Relaxed structures from a DFT study of the Ga vacancy at the Ga core of the 30° Shockley partial in GaAs (F-43m)

They can include metastable forms and reference structures, such as a clean host or a free molecule. Learned potentials proposed many of the starting structures, and made any amorphous part.

The defect in the dipole's cell (As288Ga287, charge +3), relaxed in r2SCAN:
575
Lattice="21.4436 -19.6645 0.9696 20.3312 19.6645 -0.8532 0 0 16.0337" pbc="T T T"
As 12.491 9.407 -0.351
Ga 28.727 10.214 -0.288
As 17.194 6.139 -0.177
Ga 26.454 6.951 -0.179
As 19.484 9.403 -0.169
As 26.424 9.398 -0.205
Ga 14.821 10.224 -0.24
Ga 21.799 10.214 -0.16
As 14.843 12.693 -0.23
Ga 17.175 13.499 -0.156
Ga 24.109 13.482 -0.163
Ga 17.262 3.686 -0.102
Ga 24.218 3.675 -0.055
As 24.153 6.128 -0.133
Ga 19.512 6.948 -0.141
As 21.799 12.67 -0.14
As 24.131 15.937 -0.097
As 17.231 15.96 -0.084
Ga 19.566 16.784 -0.053
As 21.917 2.857 -0.043
As 12.972 -0.455 0.147
As 19.745 -0.408 0.088
Ga 15.219 0.416 0.067
Ga 22.052 0.405 0.084
As 17.57 -3.676 0.219
As 24.558 -3.674 0.242
Ga 19.878 -2.86 0.195
As 26.781 -0.397 0.15
Ga 12.99 -2.916 0.288
Ga 26.878 -2.853 0.304
Ga 29.104 0.449 0.286
As 29.294 -6.939 0.425
Ga 10.73 -6.303 0.462
Ga 31.612 -6.065 0.527
As 10.757 -3.893 0.47
As 31.646 -3.578 0.473
As 8.395 -7.014 0.587
Ga 6.096 -2.9 0.705
Ga 33.999 -2.702 0.772
As 6.133 -0.426 0.843
Ga 3.894 0.446 0.942
As 33.938 -0.226 1.004
As 41.184 -0.414 1.066
Ga 38.887 0.421 1.114
As 4.22 2.887 1.187
Ga 6.583 3.686 1.259
Ga 34.426 3.758 1.444
As 6.638 6.144 1.369
As 34.53 6.202 1.512
Ga 8.982 6.924 1.564
Ga 11.325 10.248 1.628
As 32.244 2.732 1.665
As 11.428 2.809 1.685
As 13.688 6.131 1.729
Ga 29.91 7.001 1.701
As 29.895 9.44 1.703
As 9.577 -0.621 1.759
Ga 13.744 3.674 1.808
As 27.62 6.149 1.818
Ga 16.013 6.95 1.81
As 15.996 9.411 1.776
As 22.957 9.396 1.842
Ga 18.32 10.22 1.83
Ga 25.266 10.209 1.807
As 18.332 12.679 1.849
As 25.258 12.66 1.825
As 18.437 2.862 1.928
Ga 20.747 3.676 1.947
Ga 27.672 3.696 1.893
As 20.679 6.13 1.874
Ga 22.989 6.943 1.869
Ga 20.653 13.493 1.872
As 20.701 15.951 1.942
Ga 23.019 16.778 1.933
As 25.383 2.857 1.955
Ga 21.048 -15.949 2.148
As 16.29 -0.41 2.126
As 23.231 -0.416 2.1
Ga 11.763 0.395 2.079
Ga 18.591 0.413 2.092
Ga 25.531 0.402 2.094
As 18.734 -16.78 2.171
As 21.114 -13.493 2.238
As 21.051 -3.679 2.209
Ga 16.417 -2.864 2.225
Ga 23.366 -2.87 2.223
As 30.486 -0.226 2.231
Ga 16.508 -12.663 2.29
Ga 23.435 -12.677 2.255
As 16.506 -10.211 2.325
As 23.459 -10.218 2.292
Ga 18.82 -9.399 2.287
Ga 25.784 -9.407 2.342
As 18.795 -6.945 2.277
As 25.782 -6.943 2.325
Ga 14.162 -6.152 2.349
Ga 21.11 -6.134 2.268
As 14.122 -3.698 2.307
As 28.093 -3.651 2.326
Ga 28.109 -6.119 2.402
Ga 9.554 -3.009 2.4
Ga 30.388 -2.688 2.385
As 30.449 -10.262 2.496
Ga 11.878 -9.431 2.46
As 11.864 -6.99 2.489
As 32.784 -6.935 2.551
Ga 7.232 -6.203 2.605
Ga 35.113 -6.121 2.719
As 7.248 -3.758 2.656
Ga 7.484 0.414 2.736
As 35.157 -3.644 2.768
Ga 37.507 -2.86 2.884
As 2.821 -0.421 2.949
Ga 0.538 0.428 2.993
Ga 35.317 0.468 2.955
As 37.634 -0.393 3.06
As 7.795 2.826 3.253
As 35.61 2.904 3.391
Ga 33.378 6.99 3.534
Ga 10.17 3.583 3.611
Ga 31.092 3.739 3.568
As 10.163 6.069 3.6
As 31.074 6.188 3.67
Ga 12.491 6.927 3.707
As 12.492 9.404 3.656
Ga 28.733 10.231 3.721
As 17.188 6.133 3.832
Ga 26.457 6.958 3.821
As 19.484 9.403 3.839
As 26.428 9.408 3.803
Ga 14.818 10.228 3.762
Ga 21.801 10.217 3.848
As 14.835 12.7 3.765
Ga 17.168 13.5 3.847
Ga 24.124 13.492 3.845
As 14.93 2.857 3.856
As 28.829 2.869 3.891
Ga 17.254 3.676 3.911
Ga 24.218 3.678 3.945
As 24.156 6.131 3.875
Ga 19.508 6.946 3.868
As 21.81 12.675 3.867
As 17.22 15.963 3.912
As 24.173 15.952 3.91
Ga 28.96 0.392 3.988
As 21.92 2.858 3.965
Ga 19.551 16.784 3.952
As 22.187 -16.777 4.145
As 19.779 -0.412 4.094
As 26.671 -0.422 4.134
Ga 15.064 0.412 4.099
Ga 22.075 0.408 4.092
Ga 17.585 -15.944 4.184
Ga 24.517 -15.949 4.166
Ga 19.96 -12.671 4.249
As 17.584 -3.684 4.227
Ga 19.888 -2.865 4.205
As 12.738 -0.433 4.2
As 17.647 -13.489 4.278
As 24.587 -13.495 4.262
Ga 26.919 -12.687 4.332
As 19.973 -10.215 4.288
Ga 15.354 -9.409 4.342
Ga 22.292 -9.404 4.292
As 15.331 -6.96 4.338
As 22.273 -6.948 4.282
Ga 17.638 -6.137 4.284
Ga 24.595 -6.143 4.312
As 24.542 -3.687 4.251
Ga 12.944 -2.882 4.3
Ga 26.862 -2.872 4.284
As 13.05 -10.238 4.427
As 26.951 -10.225 4.359
As 29.294 -6.942 4.429
As 31.631 -3.602 4.427
Ga 29.283 -9.417 4.473
Ga 10.672 -6.136 4.481
Ga 31.617 -6.088 4.523
As 10.638 -3.658 4.493
As 8.384 -6.988 4.598
Ga 6.165 -2.905 4.708
Ga 33.987 -2.869 4.786
As 6.403 -0.439 4.806
Ga 4.075 0.418 4.919
As 34.261 -0.397 5.043
As 41.113 -0.413 5.067
Ga 38.821 0.434 5.087
As 4.247 2.874 5.186
Ga 6.597 3.675 5.253
Ga 34.533 3.776 5.428
As 6.646 6.137 5.366
Ga 32.173 0.654 5.52
As 34.536 6.21 5.521
As 32.213 3.039 5.644
Ga 8.986 6.923 5.564
Ga 11.325 10.242 5.635
As 11.389 2.785 5.717
As 13.677 6.115 5.742
Ga 29.909 6.983 5.688
As 29.898 9.425 5.702
Ga 13.725 3.65 5.825
As 27.618 6.149 5.823
Ga 16.005 6.943 5.817
As 15.99 9.407 5.78
Ga 18.316 10.218 5.835
Ga 25.263 10.205 5.816
As 25.253 12.653 5.839
As 18.441 2.863 5.935
Ga 27.661 3.7 5.867
As 20.68 6.13 5.881
Ga 22.989 6.942 5.875
As 22.956 9.394 5.851
As 18.33 12.68 5.851
Ga 20.652 13.495 5.875
As 20.703 15.954 5.94
Ga 23.023 16.786 5.927
As 25.379 2.86 5.963
Ga 20.75 3.677 5.954
As 16.31 -0.416 6.076
As 23.225 -0.416 6.126
As 30.12 -0.412 6.124
Ga 18.603 0.413 6.069
Ga 25.52 0.412 6.114
As 18.716 -16.777 6.172
Ga 21.037 -15.946 6.154
As 21.105 -13.493 6.245
As 21.052 -3.679 6.225
Ga 16.417 -2.868 6.22
Ga 23.365 -2.869 6.235
Ga 16.514 -12.653 6.296
Ga 23.427 -12.673 6.264
As 16.509 -10.206 6.339
As 23.453 -10.218 6.3
Ga 18.821 -9.395 6.298
As 25.774 -6.952 6.333
As 18.795 -6.943 6.292
Ga 14.165 -6.157 6.343
Ga 21.109 -6.133 6.28
As 14.123 -3.705 6.285
As 28.071 -3.677 6.329
Ga 11.631 0.385 6.275
Ga 11.878 -9.438 6.429
Ga 25.779 -9.411 6.352
As 11.866 -6.998 6.429
Ga 28.101 -6.141 6.408
Ga 30.406 -2.863 6.386
As 30.449 -10.265 6.5
As 32.786 -6.944 6.558
Ga 7.226 -6.215 6.629
Ga 9.523 -3.007 6.618
Ga 35.123 -6.156 6.739
As 7.224 -3.774 6.704
As 35.171 -3.686 6.799
Ga 37.522 -2.884 6.897
As 2.838 -0.41 6.889
Ga 0.54 0.429 6.949
Ga 7.349 0.434 6.933
As 37.695 -0.416 7.095
Ga 35.432 0.479 7.096
As 9.517 -0.615 7.247
As 7.759 2.852 7.281
As 35.617 2.915 7.415
Ga 33.386 7.021 7.545
Ga 10.149 3.601 7.633
As 10.154 6.08 7.611
Ga 31.045 3.794 7.684
As 31.076 6.222 7.688
Ga 12.487 6.928 7.716
As 12.491 9.403 7.665
Ga 28.729 10.206 7.727
As 17.192 6.141 7.839
Ga 26.453 6.95 7.833
As 19.482 9.404 7.846
As 26.425 9.396 7.812
Ga 14.822 10.218 7.774
As 14.845 12.685 7.783
As 14.951 2.855 7.864
As 28.808 2.897 7.898
Ga 17.262 3.688 7.916
As 24.152 6.129 7.885
Ga 19.511 6.949 7.875
Ga 21.798 10.214 7.856
As 21.797 12.67 7.875
Ga 17.177 13.494 7.858
Ga 24.108 13.482 7.853
As 24.131 15.937 7.918
As 17.235 15.957 7.927
As 21.917 2.857 7.976
Ga 24.215 3.678 7.957
Ga 19.57 16.785 7.961
As 22.186 -16.779 8.143
As 19.744 -0.408 8.11
As 26.705 -0.421 8.14
Ga 15.22 0.416 8.086
Ga 22.049 0.406 8.108
Ga 28.971 0.464 8.109
Ga 24.521 -15.954 8.164
Ga 17.603 -15.938 8.197
As 17.57 -3.676 8.238
Ga 19.877 -2.86 8.214
As 12.973 -0.455 8.165
As 17.647 -13.486 8.287
As 24.587 -13.499 8.262
Ga 19.962 -12.669 8.259
Ga 26.923 -12.699 8.335
As 19.975 -10.215 8.297
Ga 22.293 -9.402 8.302
As 15.319 -6.948 8.349
As 22.278 -6.947 8.291
Ga 17.628 -6.129 8.293
Ga 24.598 -6.14 8.322
As 24.551 -3.683 8.259
Ga 12.99 -2.916 8.305
Ga 26.872 -2.877 8.303
As 13.034 -10.202 8.436
As 26.95 -10.235 8.366
Ga 15.346 -9.396 8.351
As 29.29 -6.952 8.439
Ga 29.283 -9.428 8.481
Ga 10.73 -6.304 8.48
Ga 31.62 -6.116 8.537
As 10.758 -3.895 8.487
As 31.635 -3.625 8.46
As 8.396 -7.02 8.603
Ga 6.096 -2.9 8.721
Ga 33.996 -2.893 8.805
As 6.132 -0.427 8.857
Ga 3.892 0.446 8.954
As 34.262 -0.416 9.086
As 41.176 -0.412 9.075
Ga 38.881 0.431 9.117
As 4.219 2.885 9.202
Ga 6.582 3.685 9.275
As 6.636 6.141 9.386
Ga 34.545 3.795 9.458
As 34.541 6.221 9.527
Ga 32.21 0.665 9.64
Ga 8.981 6.921 9.58
Ga 11.325 10.236 9.647
As 11.428 2.809 9.703
As 32.229 3.047 9.693
As 13.687 6.132 9.747
Ga 29.911 6.994 9.718
As 29.899 9.431 9.72
As 9.576 -0.621 9.775
Ga 13.743 3.675 9.825
As 27.621 6.151 9.836
Ga 16.013 6.95 9.827
As 15.994 9.41 9.794
Ga 18.319 10.218 9.846
Ga 25.266 10.208 9.825
As 25.258 12.658 9.841
As 18.438 2.864 9.946
Ga 27.658 3.706 9.909
As 20.678 6.132 9.891
Ga 22.988 6.944 9.887
As 22.957 9.397 9.859
As 18.332 12.677 9.865
Ga 20.653 13.493 9.888
Ga 23.021 16.779 9.949
As 25.381 2.858 9.974
Ga 20.748 3.679 9.966
As 20.702 15.95 9.958
As 16.291 -0.409 10.146
As 23.241 -0.415 10.125
Ga 11.762 0.395 10.095
Ga 18.593 0.415 10.114
Ga 25.538 0.41 10.128
As 18.727 -16.777 10.185
Ga 21.048 -15.947 10.162
As 21.055 -3.676 10.227
Ga 16.416 -2.862 10.243
Ga 23.369 -2.867 10.244
As 30.147 -0.408 10.175
As 21.109 -13.494 10.254
Ga 23.432 -12.678 10.271
Ga 16.521 -12.647 10.307
As 16.511 -10.203 10.342
As 23.455 -10.221 10.308
Ga 18.822 -9.392 10.304
As 25.776 -6.952 10.342
As 18.798 -6.941 10.294
Ga 21.111 -6.13 10.286
As 14.122 -3.699 10.325
As 28.071 -3.678 10.347
Ga 25.781 -9.413 10.359
Ga 14.161 -6.151 10.366
Ga 28.103 -6.146 10.42
Ga 9.553 -3.009 10.417
Ga 30.405 -2.876 10.414
As 30.447 -10.267 10.514
Ga 11.88 -9.434 10.478
As 11.865 -6.994 10.506
As 32.787 -6.95 10.575
Ga 7.233 -6.206 10.621
As 7.248 -3.76 10.671
Ga 35.126 -6.163 10.751
As 35.175 -3.694 10.816
Ga 7.483 0.414 10.751
Ga 37.526 -2.886 10.907
As 2.822 -0.421 10.961
Ga 0.541 0.43 11.004
As 37.706 -0.417 11.1
Ga 35.445 0.483 11.148
As 7.794 2.826 11.27
As 35.621 2.922 11.439
Ga 10.17 3.583 11.628
As 10.162 6.069 11.618
Ga 33.395 6.994 11.569
Ga 31.054 3.787 11.749
As 31.08 6.214 11.709
Ga 12.49 6.926 11.727
As 12.49 9.403 11.679
Ga 28.736 10.226 11.739
As 17.188 6.134 11.85
Ga 26.458 6.957 11.848
As 26.431 9.406 11.82
Ga 14.82 10.22 11.787
As 14.84 12.688 11.802
As 14.93 2.857 11.873
As 28.814 2.892 11.925
Ga 17.254 3.678 11.927
As 24.158 6.132 11.893
Ga 19.508 6.947 11.885
As 19.484 9.404 11.856
Ga 21.801 10.217 11.865
As 21.809 12.676 11.884
Ga 17.172 13.491 11.869
Ga 24.124 13.492 11.861
As 17.227 15.951 11.939
As 24.173 15.952 11.926
As 21.926 2.859 11.983
Ga 24.224 3.68 11.973
Ga 19.557 16.78 11.971
As 19.789 -0.409 12.113
Ga 15.063 0.413 12.115
Ga 22.088 0.41 12.119
As 22.185 -16.777 12.159
Ga 17.608 -15.935 12.211
Ga 24.516 -15.949 12.181
As 17.587 -3.682 12.243
Ga 19.89 -2.861 12.222
As 12.736 -0.433 12.217
As 26.711 -0.42 12.16
Ga 28.981 0.461 12.177
As 17.648 -13.483 12.298
As 24.586 -13.495 12.278
Ga 19.963 -12.667 12.268
Ga 26.918 -12.688 12.349
As 19.975 -10.212 12.305
Ga 22.293 -9.4 12.309
As 22.277 -6.944 12.298
Ga 17.639 -6.134 12.3
Ga 24.598 -6.139 12.332
As 24.551 -3.681 12.269
Ga 12.943 -2.881 12.316
Ga 26.874 -2.875 12.325
As 13.054 -10.238 12.446
As 26.95 -10.226 12.377
Ga 15.356 -9.404 12.361
As 15.334 -6.957 12.354
Ga 29.283 -9.421 12.491
As 29.292 -6.946 12.452
Ga 10.671 -6.136 12.496
Ga 31.621 -6.105 12.549
As 10.638 -3.658 12.509
As 31.641 -3.616 12.48
As 8.385 -6.992 12.614
Ga 6.165 -2.905 12.724
Ga 34.007 -2.876 12.821
As 6.402 -0.439 12.822
Ga 4.075 0.419 12.935
As 34.297 -0.416 13.131
As 41.145 -0.419 13.088
Ga 38.866 0.437 13.134
As 4.246 2.875 13.202
Ga 6.597 3.676 13.27
As 6.646 6.138 13.383
Ga 34.551 3.775 13.507
As 34.545 6.21 13.556
Ga 8.986 6.925 13.582
As 11.388 2.786 13.734
As 32.236 3.047 13.746
Ga 29.912 6.988 13.738
As 29.899 9.43 13.726
Ga 11.324 10.249 13.657
Ga 32.258 0.656 13.776
Ga 13.725 3.651 13.842
As 13.677 6.115 13.76
As 27.621 6.147 13.846
Ga 16.006 6.941 13.837
As 15.992 9.404 13.803
Ga 25.264 10.206 13.833
Ga 27.67 3.7 13.946
As 20.68 6.131 13.897
Ga 22.989 6.943 13.894
As 22.956 9.395 13.867
Ga 18.317 10.217 13.855
As 18.332 12.677 13.874
As 25.253 12.654 13.855
Ga 20.654 13.493 13.894
Ga 23.023 16.785 13.945
As 18.442 2.863 13.95
As 25.387 2.857 13.987
Ga 20.75 3.678 13.97
As 20.704 15.952 13.961
As 16.31 -0.415 14.091
As 23.257 -0.41 14.146
Ga 18.603 0.414 14.083
As 18.724 -16.773 14.199
Ga 21.042 -15.945 14.173
As 21.057 -3.674 14.24
Ga 16.417 -2.867 14.234
As 30.16 -0.394 14.225
Ga 25.567 0.41 14.168
As 21.109 -13.491 14.264
Ga 23.43 -12.671 14.281
Ga 16.519 -12.649 14.324
As 23.455 -10.215 14.317
Ga 18.824 -9.391 14.316
As 18.799 -6.939 14.308
Ga 21.113 -6.129 14.297
As 14.123 -3.703 14.301
Ga 23.371 -2.863 14.256
Ga 11.63 0.385 14.291
As 16.513 -10.202 14.357
Ga 11.879 -9.436 14.448
Ga 25.781 -9.408 14.37
As 11.867 -6.996 14.445
As 25.777 -6.948 14.351
Ga 14.166 -6.156 14.359
Ga 28.103 -6.134 14.432
As 28.077 -3.669 14.361
Ga 30.415 -2.858 14.444
As 30.449 -10.262 14.52
As 32.783 -6.934 14.591
Ga 7.227 -6.214 14.643
Ga 9.523 -3.007 14.633
As 7.224 -3.773 14.72
Ga 35.118 -6.141 14.766
As 35.164 -3.674 14.844
Ga 37.52 -2.883 14.917
As 2.847 -0.411 14.909
Ga 0.552 0.428 14.975
Ga 7.348 0.434 14.95
As 37.735 -0.423 15.116
As 9.516 -0.614 15.264
Ga 35.453 0.406 15.273
As 7.759 2.853 15.298
As 35.631 2.888 15.472
Ga 10.149 3.602 15.65
As 10.154 6.081 15.628
Ga 33.378 7.022 15.578
As 31.079 6.21 15.723
Ga 12.487 6.931 15.734
As 14.951 2.855 15.88
As 28.841 2.882 15.935
Ga 31.109 3.767 15.855
As 22.19 -16.778 16.162
Ga 24.523 -15.953 16.181
Ga 17.591 -15.94 16.226
As 17.654 -13.487 16.309
As 24.59 -13.497 16.279
Ga 19.965 -12.668 16.278
As 19.979 -10.213 16.314
Ga 22.296 -9.4 16.32
As 22.282 -6.943 16.307
Ga 17.629 -6.13 16.309
Ga 24.604 -6.133 16.341
Ga 26.925 -12.696 16.352
As 26.953 -10.23 16.383
Ga 15.348 -9.397 16.369
As 15.319 -6.946 16.365
As 13.034 -10.198 16.454
Ga 29.284 -9.417 16.499
